Relaxed crystal structures

Nb7Fe3B8 (P6/mmm), relaxed in PBE:
{"group": "P6/mmm", "cell": {"a": 8.333, "c": 3.302}, "sites": [["Nb", "1a", 0, 0, 0], ["Nb", "6l", 0.2121, 0.4242, 0], ["Fe", "3g", 0.5, 0, 0.5], ["B", "2d", "1/3", "2/3", 0.5], ["B", "6k", 0.2187, 0, 0.5]]}

Fe3B (Pnma), relaxed in PBE:
{"group": "Pnma", "cell": {"a": 5.401, "b": 6.645, "c": 4.371}, "sites": [["Fe", "4c", 0.0188, 0.25, 0.8833], ["Fe", "8d", 0.1748, 0.0554, 0.3506], ["B", "4c", 0.8819, 0.25, 0.4255]]}

NbFe3Co4 (Im-3m), relaxed in PBE:
{"group": "Im-3m", "cell": {"a": 5.808}, "sites": [["Nb", "2a", 0, 0, 0], ["Fe", "6b", 0, 0.5, 0.5], ["Co", "8c", 0.25, 0.25, 0.25]]}

Fe3B (I-42m), relaxed in PBE:
{"group": "I-42m", "cell": {"a": 8.549, "c": 4.204}, "sites": [["Fe", "8f", 0.3582, 0, 0], ["Fe", "8i", 0.0939, 0.0939, 0.2459], ["Fe", "8i", 0.2, 0.2, 0.7322], ["B", "8g", 0.2916, 0, 0.5]]}

Fe7B3 (P63mc), relaxed in PBE:
{"group": "P6_3mc", "cell": {"a": 7.079, "c": 4.332}, "sites": [["Fe", "2b", "1/3", "2/3", 0.06], ["Fe", "6c", 0.1253, 0.8747, 0.264], ["Fe", "6c", 0.5436, 0.4564, 0.0405], ["B", "6c", 0.8119, 0.1881, 0.3248]]}

MnFe2B (Pnma), relaxed in PBE:
{"group": "Pnma", "cell": {"a": 5.317, "b": 6.507, "c": 4.393}, "sites": [["Mn", "4c", 0.0191, 0.25, 0.8803], ["Fe", "8d", 0.1817, 0.0518, 0.3518], ["B", "4c", 0.8868, 0.25, 0.4202]]}
